Relaxed crystal structures

Sc2CBi (P63/mmc), relaxed in r2SCAN:
{"group": "P6_3/mmc", "cell": {"a": 3.45, "c": 14.596}, "sites": [["Sc", "4f", "1/3", "2/3", 0.5806], ["C", "2a", 0, 0, 0], ["Bi", "2c", "1/3", "2/3", 0.25]]}

CuScO2 (P63/mmc), relaxed in r2SCAN:
{"group": "P6_3/mmc", "cell": {"a": 3.216, "c": 11.351}, "sites": [["Sc", "2a", 0, 0, 0], ["Cu", "2c", "1/3", "2/3", 0.25], ["O", "4f", "1/3", "2/3", 0.0895]]}

AuScO2 (P63/mmc), relaxed in r2SCAN:
{"group": "P6_3/mmc", "cell": {"a": 3.237, "c": 12.167}, "sites": [["Sc", "2a", 0, 0, 0], ["Au", "2c", "1/3", "2/3", 0.25], ["O", "4f", "1/3", "2/3", 0.082]]}

ScBi (P63/mmc), no spin, relaxed in r2SCAN:
{"group": "P6_3/mmc", "cell": {"a": 4.255, "c": 7.058}, "sites": [["Sc", "2a", 0, 0, 0], ["Bi", "2c", "1/3", "2/3", 0.25]]}

ScHfTe2 (P63/mmc), relaxed in r2SCAN:
{"group": "P6_3/mmc", "cell": {"a": 3.836, "c": 15.198}, "sites": [["Sc", "2a", 0, 0, 0], ["Hf", "2b", 0, 0, 0.25], ["Te", "4f", "1/3", "2/3", 0.1257]]}

ScTe (P63/mmc), no spin, relaxed in r2SCAN:
{"group": "P6_3/mmc", "cell": {"a": 4.133, "c": 13.736}, "sites": [["Sc", "4f", "1/3", "2/3", 0.1192], ["Te", "2a", 0, 0, 0], ["Te", "2d", "1/3", "2/3", 0.75]]}

ScTe (P63/mmc), no spin, relaxed in r2SCAN:
{"group": "P6_3/mmc", "cell": {"a": 3.999, "c": 14.76}, "sites": [["Sc", "2a", 0, 0, 0], ["Sc", "2b", 0, 0, 0.25], ["Te", "4f", "1/3", "2/3", 0.1229]]}

PdScO2 (P63/mmc), relaxed in r2SCAN:
{"group": "P6_3/mmc", "cell": {"a": 3.149, "c": 12.168}, "sites": [["Sc", "2a", 0, 0, 0], ["Pd", "2c", "1/3", "2/3", 0.25], ["O", "4f", "1/3", "2/3", 0.0851]]}

CsScO2 (P63/mmc), relaxed in r2SCAN:
{"group": "P6_3/mmc", "cell": {"a": 3.335, "c": 13.402}, "sites": [["Sc", "2a", 0, 0, 0], ["Cs", "2d", "1/3", "2/3", 0.75], ["O", "4f", "1/3", "2/3", 0.078]]}

RbScO2 (P63/mmc), no spin, relaxed in r2SCAN:
{"group": "P6_3/mmc", "cell": {"a": 3.25, "c": 12.788}, "sites": [["Sc", "2a", 0, 0, 0], ["Rb", "2d", "1/3", "2/3", 0.75], ["O", "4f", "1/3", "2/3", 0.084]]}

ScCd3 (P63/mmc), relaxed in r2SCAN:
{"group": "P6_3/mmc", "cell": {"a": 6.347, "c": 4.838}, "sites": [["Sc", "2c", "1/3", "2/3", 0.25], ["Cd", "6h", 0.834, 0.668, 0.25]]}

Sc2In (P63/mmc), relaxed in r2SCAN:
{"group": "P6_3/mmc", "cell": {"a": 5.034, "c": 6.296}, "sites": [["Sc", "2a", 0, 0, 0], ["Sc", "2d", "1/3", "2/3", 0.75], ["In", "2c", "1/3", "2/3", 0.25]]}
